Relaxed structures: P-6m2 WN(0001) on R3m MoS2(0001)

9 cells of WN(0001) on 7 of MoS2(0001), with [2-1-10] along [41-50]; the film is strained by −1.5% and −1.5% in the plane and +1.3% along its normal. The learned potential PET-MAD placed the film on the substrate, for up to three pairs of terminations. DFT then relaxed up to 6 Å on each side of the interface, with the rest of the substrate held and the rest of the film rigid, and the same atoms of each slab alone.

The interface (28 Mo, 36 N, 56 S and 36 W atoms), relaxed in r2SCAN+rVV10:
156
Lattice="-1.5888 8.2555 0 -6.3551 -5.5037 0 0 0 48" pbc="T T F"
S -6.357 -1.825 7.149
S -3.18 -1.825 7.149
S -4.768 0.927 7.149
S -1.591 0.926 7.149
S -6.357 3.678 7.149
S -3.18 3.678 7.149
S -1.591 6.43 7.149
Mo -4.769 -2.743 8.704
Mo -6.358 0.008 8.704
Mo -3.18 0.008 8.704
Mo -0.003 0.009 8.704
Mo -4.769 2.76 8.704
Mo -1.591 2.76 8.704
Mo -3.18 5.512 8.704
S -6.357 -1.824 10.258
S -3.18 -1.824 10.258
S -4.768 0.928 10.258
S -1.591 0.928 10.258
S -6.357 3.679 10.258
S -3.179 3.679 10.258
S -1.591 6.431 10.258
S -4.766 -2.752 13.293
S -6.355 0 13.293
S -3.178 0 13.293
S 0 0 13.293
S -4.766 2.752 13.293
S -1.589 2.752 13.293
S -3.178 5.504 13.293
Mo -6.355 -3.669 14.847
Mo -4.766 -0.917 14.847
Mo -1.589 -0.917 14.847
Mo -6.355 1.835 14.847
Mo -3.178 1.835 14.847
Mo -4.766 4.586 14.847
Mo -1.589 4.586 14.847
S -4.766 -2.752 16.402
S -6.355 0 16.402
S -3.178 0 16.402
S 0 0 16.402
S -4.766 2.752 16.402
S -1.589 2.752 16.402
S -3.178 5.504 16.402
S -6.355 -3.669 19.495
S -4.766 -0.917 19.495
S -1.589 -0.917 19.495
S -6.355 1.835 19.495
S -3.178 1.835 19.495
S -4.766 4.586 19.495
S -1.589 4.586 19.495
Mo -6.355 -1.835 21.049
Mo -3.178 -1.835 21.049
Mo -4.766 0.917 21.049
Mo -1.589 0.917 21.049
Mo -6.355 3.669 21.049
Mo -3.178 3.669 21.049
Mo -1.589 6.421 21.049
S -6.355 -3.669 22.605
S -4.766 -0.917 22.605
S -1.589 -0.917 22.605
S -6.355 1.835 22.605
S -3.178 1.835 22.605
S -4.766 4.586 22.605
S -1.589 4.586 22.605
S -6.382 -1.831 25.611
S -3.159 -1.765 25.611
S -4.769 0.895 25.613
S -3.138 3.606 25.613
S -6.455 3.655 25.623
S -1.595 6.446 25.628
S -1.599 0.919 25.778
Mo -4.758 -2.702 27.104
Mo -4.822 2.739 27.099
Mo -3.16 5.463 27.113
Mo -6.371 -0.002 27.152
Mo -3.224 0.03 27.255
Mo -1.541 2.774 27.253
Mo -1.624 8.206 27.277
S -3.12 -1.889 28.681
S -3.265 3.626 28.681
S -6.343 3.756 28.674
S -6.186 -1.759 28.82
S -4.931 1.018 28.791
S -1.62 6.216 28.832
S -1.609 0.941 29.111
W -2.76 -2.123 31.04
W -0.56 -0.336 30.985
W -3.127 0.618 31.049
W -1.013 2.375 31.008
W -3.611 3.417 31.044
W -6.306 4.161 31.027
W -5.366 -1.29 31.081
W -5.708 1.466 31.066
W -1.586 5.267 31.074
N -5.815 -2.79 32.515
N -3.722 -0.929 32.529
N -1.555 0.908 32.502
N -4.193 1.838 32.521
N -6.859 2.718 32.503
N -2.087 3.674 32.533
N -4.751 4.586 32.512
N -2.64 6.429 32.503
N -6.332 -0.006 32.576
W -4.769 -4.004 33.936
W -0.495 -0.34 33.933
W -3.167 0.596 33.941
W -1.03 2.442 33.946
W -3.667 3.342 33.949
W -2.623 -2.127 33.954
W -5.268 -1.258 33.976
W -5.801 1.541 33.965
W -1.588 5.181 33.968
N -5.801 -2.778 35.419
N -3.685 -0.933 35.422
N -6.333 -0.013 35.424
N -1.569 0.896 35.432
N -4.21 1.818 35.42
N -6.868 2.736 35.434
N -2.095 3.648 35.429
N -4.747 4.57 35.43
N -2.627 6.404 35.424
W -4.748 -4.011 36.861
W -2.63 -2.176 36.861
W -5.277 -1.259 36.861
W -0.511 -0.342 36.861
W -3.159 0.576 36.861
W -5.807 1.493 36.861
W -1.041 2.41 36.861
W -3.689 3.328 36.861
W -1.57 5.162 36.861
N -5.806 -2.785 38.252
N -3.688 -0.951 38.252
N -6.336 -0.033 38.252
N -1.569 0.884 38.252
N -4.217 1.801 38.252
N -6.865 2.719 38.252
N -2.099 3.636 38.252
N -4.747 4.553 38.252
N -2.628 6.388 38.252
W -4.748 -4.002 39.78
W -2.629 -2.168 39.78
W -5.277 -1.25 39.78
W -0.511 -0.333 39.78
W -3.159 0.584 39.78
W -5.807 1.501 39.78
W -1.04 2.419 39.78
W -3.688 3.336 39.78
W -1.57 5.17 39.78
N -5.807 -2.778 40.927
N -3.689 -0.943 40.927
N -6.337 -0.026 40.927
N -1.571 0.891 40.927
N -4.218 1.808 40.927
N -6.867 2.726 40.927
N -2.1 3.643 40.927
N -4.748 4.56 40.927
N -2.63 6.395 40.927

The strained slab of P-6m2 WN(0001) alone (36 N and 36 W atoms), relaxed in r2SCAN+rVV10:
72
Lattice="-1.5888 8.2555 0 -6.3551 -5.5037 0 0 0 23.04" pbc="T T F"
W -4.754 -3.95 6.573
W -2.636 -2.116 6.573
W -5.284 -1.199 6.573
W -0.518 -0.281 6.573
W -3.166 0.636 6.573
W -5.814 1.553 6.573
W -1.047 2.47 6.573
W -3.695 3.388 6.572
W -1.577 5.222 6.573
N -5.813 -2.726 8.027
N -3.695 -0.892 8.027
N -6.343 0.026 8.027
N -1.577 0.943 8.027
N -4.224 1.86 8.027
N -6.872 2.777 8.027
N -2.106 3.695 8.027
N -4.754 4.612 8.027
N -2.635 6.447 8.027
W -4.756 -3.954 9.447
W -2.637 -2.119 9.446
W -5.285 -1.202 9.446
W -0.519 -0.285 9.447
W -3.167 0.633 9.447
W -5.815 1.55 9.447
W -1.048 2.467 9.447
W -3.696 3.385 9.447
W -1.578 5.219 9.447
N -5.821 -2.746 10.92
N -3.702 -0.911 10.92
N -6.35 0.006 10.92
N -1.584 0.923 10.92
N -4.232 1.84 10.92
N -6.88 2.758 10.92
N -2.113 3.675 10.92
N -4.761 4.592 10.92
N -2.643 6.427 10.92
W -4.767 -3.984 12.357
W -2.648 -2.15 12.357
W -5.296 -1.232 12.357
W -0.53 -0.315 12.357
W -3.178 0.602 12.357
W -5.826 1.519 12.357
W -1.06 2.437 12.357
W -3.708 3.354 12.357
W -1.589 5.189 12.357
N -5.825 -2.759 13.748
N -3.707 -0.924 13.748
N -6.354 -0.007 13.748
N -1.588 0.91 13.748
N -4.236 1.828 13.748
N -6.884 2.745 13.748
N -2.118 3.662 13.748
N -4.766 4.58 13.748
N -2.647 6.414 13.748
W -4.766 -3.976 15.275
W -2.648 -2.141 15.275
W -5.296 -1.224 15.275
W -0.53 -0.307 15.275
W -3.178 0.611 15.275
W -5.826 1.528 15.275
W -1.059 2.445 15.275
W -3.707 3.362 15.275
W -1.589 5.197 15.275
N -5.826 -2.752 16.423
N -3.708 -0.917 16.423
N -6.356 0 16.423
N -1.589 0.917 16.423
N -4.237 1.835 16.423
N -6.885 2.752 16.423
N -2.119 3.669 16.423
N -4.767 4.587 16.423
N -2.649 6.421 16.423

The interface (28 Mo, 36 N, 56 S and 36 W atoms), relaxed in r2SCAN+rVV10:
156
Lattice="-1.5888 8.2555 0 -6.3551 -5.5037 0 0 0 48" pbc="T T F"
S -6.357 -1.825 6.95
S -3.18 -1.825 6.95
S -4.768 0.927 6.95
S -1.591 0.926 6.95
S -6.357 3.678 6.95
S -3.18 3.678 6.95
S -1.591 6.43 6.95
Mo -4.769 -2.743 8.505
Mo -6.358 0.008 8.505
Mo -3.18 0.008 8.505
Mo -0.003 0.009 8.505
Mo -4.769 2.76 8.505
Mo -1.591 2.76 8.505
Mo -3.18 5.512 8.505
S -6.357 -1.824 10.059
S -3.18 -1.824 10.059
S -4.768 0.928 10.059
S -1.591 0.928 10.059
S -6.357 3.679 10.059
S -3.179 3.679 10.059
S -1.591 6.431 10.059
S -4.766 -2.752 13.093
S -6.355 0 13.093
S -3.178 0 13.093
S 0 0 13.093
S -4.766 2.752 13.093
S -1.589 2.752 13.093
S -3.178 5.504 13.093
Mo -6.355 -3.669 14.648
Mo -4.766 -0.917 14.648
Mo -1.589 -0.917 14.648
Mo -6.355 1.835 14.648
Mo -3.178 1.835 14.648
Mo -4.766 4.586 14.648
Mo -1.589 4.586 14.648
S -4.766 -2.752 16.203
S -6.355 0 16.203
S -3.178 0 16.203
S 0 0 16.203
S -4.766 2.752 16.203
S -1.589 2.752 16.203
S -3.178 5.504 16.203
S -6.355 -3.669 19.296
S -4.766 -0.917 19.296
S -1.589 -0.917 19.296
S -6.355 1.835 19.296
S -3.178 1.835 19.296
S -4.766 4.586 19.296
S -1.589 4.586 19.296
Mo -6.355 -1.835 20.85
Mo -3.178 -1.835 20.85
Mo -4.766 0.917 20.85
Mo -1.589 0.917 20.85
Mo -6.355 3.669 20.85
Mo -3.178 3.669 20.85
Mo -1.589 6.421 20.85
S -6.355 -3.669 22.405
S -4.766 -0.917 22.405
S -1.589 -0.917 22.405
S -6.355 1.835 22.405
S -3.178 1.835 22.405
S -4.766 4.586 22.405
S -1.589 4.586 22.405
S -6.37 -1.833 25.411
S -3.196 -1.835 25.412
S -4.782 0.915 25.413
S -1.607 0.919 25.409
S -6.369 3.668 25.409
S -3.193 3.669 25.411
S -1.606 6.418 25.409
Mo -4.785 -2.755 26.961
Mo -6.372 0.001 26.963
Mo -3.193 -0.001 26.962
Mo -0.017 0 26.953
Mo -4.783 2.748 26.961
Mo -1.602 2.752 26.96
Mo -3.196 5.505 26.961
S -6.369 -1.831 28.511
S -3.201 -1.836 28.51
S -4.78 0.914 28.512
S -1.597 0.918 28.51
S -6.377 3.661 28.509
S -3.192 3.668 28.499
S -1.61 6.431 28.509
N -4.352 -3.628 31.273
N -2.233 -1.8 31.276
N -4.885 -0.882 31.27
N -0.117 0.035 31.264
N -2.772 0.954 31.272
N -5.416 1.875 31.274
N -0.651 2.785 31.273
N -3.298 3.707 31.289
N -1.177 5.534 31.277
W -5.946 -3.946 32.428
W -3.827 -2.108 32.437
W -6.474 -1.197 32.441
W -1.71 -0.275 32.43
W -4.361 0.64 32.44
W -7.007 1.556 32.434
W -2.24 2.473 32.435
W -4.89 3.393 32.435
W -2.767 5.228 32.439
N -0.118 0.039 33.947
N -4.354 -3.63 33.952
N -2.234 -1.794 33.953
N -4.884 -0.88 33.951
N -2.767 0.958 33.951
N -5.415 1.874 33.953
N -0.648 2.789 33.951
N -3.296 3.709 33.96
N -1.177 5.541 33.954
W -5.943 -3.935 35.346
W -3.823 -2.1 35.347
W -6.473 -1.184 35.347
W -1.706 -0.264 35.346
W -4.354 0.652 35.347
W -7.003 1.57 35.347
W -2.236 2.487 35.349
W -4.884 3.404 35.349
W -2.766 5.24 35.35
N -4.351 -3.618 36.791
N -2.233 -1.783 36.791
N -4.881 -0.866 36.791
N -0.114 0.052 36.791
N -2.762 0.969 36.791
N -5.41 1.886 36.791
N -0.644 2.803 36.791
N -3.292 3.721 36.791
N -1.173 5.555 36.791
W -5.94 -3.918 38.252
W -3.821 -2.083 38.252
W -6.469 -1.166 38.252
W -1.703 -0.249 38.252
W -4.351 0.668 38.252
W -6.999 1.586 38.252
W -2.232 2.503 38.252
W -4.88 3.42 38.252
W -2.762 5.255 38.252
N -4.349 -3.611 39.649
N -2.231 -1.776 39.649
N -4.879 -0.859 39.649
N -0.112 0.058 39.649
N -2.76 0.975 39.649
N -5.408 1.893 39.649
N -0.642 2.81 39.649
N -3.29 3.727 39.649
N -1.171 5.562 39.649
W -5.941 -3.915 41.085
W -3.822 -2.08 41.085
W -6.47 -1.163 41.085
W -1.704 -0.245 41.085
W -4.352 0.672 41.085
W -7 1.589 41.085
W -2.233 2.506 41.085
W -4.881 3.424 41.085
W -2.763 5.258 41.085

The strained slab of P-6m2 WN(0001) alone (36 N and 36 W atoms), relaxed in r2SCAN+rVV10:
72
Lattice="-1.5888 8.2555 0 -6.3551 -5.5037 0 0 0 23.04" pbc="T T F"
N -4.367 -3.651 6.62
N -2.248 -1.817 6.62
N -4.896 -0.899 6.62
N -0.13 0.018 6.62
N -2.778 0.935 6.62
N -5.426 1.853 6.621
N -0.659 2.77 6.621
N -3.308 3.687 6.62
N -1.189 5.522 6.62
W -5.956 -3.96 7.766
W -3.837 -2.126 7.766
W -6.485 -1.209 7.767
W -1.719 -0.291 7.766
W -4.367 0.626 7.766
W -7.015 1.543 7.767
W -2.248 2.461 7.767
W -4.896 3.378 7.767
W -2.778 5.212 7.766
N -4.363 -3.644 9.292
N -2.245 -1.809 9.292
N -4.893 -0.892 9.292
N -0.127 0.025 9.292
N -2.774 0.942 9.292
N -5.422 1.86 9.292
N -0.656 2.777 9.292
N -3.304 3.694 9.292
N -1.186 5.529 9.292
W -5.952 -3.949 10.685
W -3.834 -2.114 10.685
W -6.482 -1.197 10.685
W -1.715 -0.28 10.685
W -4.363 0.638 10.685
W -7.011 1.555 10.685
W -2.245 2.472 10.685
W -4.893 3.389 10.685
W -2.775 5.224 10.685
N -4.361 -3.632 12.128
N -2.242 -1.798 12.128
N -4.89 -0.88 12.128
N -0.124 0.037 12.128
N -2.772 0.954 12.128
N -5.42 1.871 12.128
N -0.654 2.789 12.128
N -3.301 3.706 12.128
N -1.183 5.54 12.128
W -5.949 -3.933 13.59
W -3.831 -2.098 13.59
W -6.479 -1.181 13.59
W -1.713 -0.264 13.59
W -4.361 0.654 13.59
W -7.009 1.571 13.59
W -2.242 2.488 13.59
W -4.89 3.406 13.59
W -2.772 5.24 13.59
N -4.359 -3.626 14.987
N -2.24 -1.791 14.987
N -4.888 -0.874 14.987
N -0.122 0.043 14.987
N -2.77 0.961 14.987
N -5.418 1.878 14.987
N -0.652 2.795 14.987
N -3.3 3.713 14.987
N -1.181 5.547 14.987
W -5.95 -3.929 16.423
W -3.832 -2.095 16.423
W -6.48 -1.177 16.423
W -1.714 -0.26 16.423
W -4.362 0.657 16.423
W -7.009 1.574 16.423
W -2.243 2.492 16.423
W -4.891 3.409 16.423
W -2.773 5.244 16.423
